Relaxed crystal structures

K2CoSe2 (Ibam), relaxed in r2SCAN:
{"group": "Ibam", "cell": {"a": 6.916, "b": 13.148, "c": 6.351}, "sites": [["Co", "4a", 0, 0, 0.25], ["K", "8j", 0.17, 0.3552, 0], ["Se", "8j", 0.1857, 0.1024, 0]]}

Co4H (Ibam), relaxed in r2SCAN:
{"group": "Ibam", "cell": {"a": 3.575, "b": 14.073, "c": 3.648}, "sites": [["H", "4a", 0, 0, 0.25], ["Co", "8j", 0.2254, 0.4285, 0], ["Co", "8j", 0.2488, 0.1896, 0]]}

Co2Ni2B (Ibam), relaxed in r2SCAN:
{"group": "Ibam", "cell": {"a": 4.718, "b": 10.085, "c": 4.039}, "sites": [["B", "4a", 0, 0, 0.25], ["Ni", "8j", 0.1727, 0.4208, 0], ["Co", "8j", 0.1587, 0.1857, 0]]}

Co2Ni2B (Ibam), relaxed in r2SCAN:
{"group": "Ibam", "cell": {"a": 4.848, "b": 9.726, "c": 4.064}, "sites": [["B", "4a", 0, 0, 0.25], ["Co", "8j", 0.1622, 0.42, 0], ["Ni", "8j", 0.1545, 0.1786, 0]]}

Mn2Co2B (Ibam), relaxed in r2SCAN:
{"group": "Ibam", "cell": {"a": 5.123, "b": 9.885, "c": 4.213}, "sites": [["B", "4a", 0, 0, 0.25], ["Mn", "8j", 0.1652, 0.4147, 0], ["Co", "8j", 0.1396, 0.174, 0]]}

Mn2Co2B (Ibam), relaxed in r2SCAN:
{"group": "Ibam", "cell": {"a": 4.903, "b": 10.449, "c": 4.202}, "sites": [["B", "4a", 0, 0, 0.25], ["Co", "8j", 0.1749, 0.4301, 0], ["Mn", "8j", 0.1822, 0.1783, 0]]}

Mn2CoSb2 (Ibam), relaxed in r2SCAN:
{"group": "Ibam", "cell": {"a": 5.904, "b": 11.419, "c": 5.709}, "sites": [["Co", "4a", 0, 0, 0.25], ["Mn", "8j", 0.2236, 0.3844, 0], ["Sb", "8j", 0.2471, 0.1359, 0]]}

Mn2CoSn2 (Ibam), relaxed in r2SCAN:
{"group": "Ibam", "cell": {"a": 5.719, "b": 11.472, "c": 5.656}, "sites": [["Co", "4a", 0, 0, 0.25], ["Mn", "8j", 0.2969, 0.3487, 0], ["Sn", "8j", 0.3057, 0.1042, 0]]}

Mn2CoAs2 (Ibam), relaxed in r2SCAN:
{"group": "Ibam", "cell": {"a": 5.989, "b": 10.468, "c": 5.158}, "sites": [["Co", "4a", 0, 0, 0.25], ["Mn", "8j", 0.1732, 0.378, 0], ["As", "8j", 0.2413, 0.1309, 0]]}
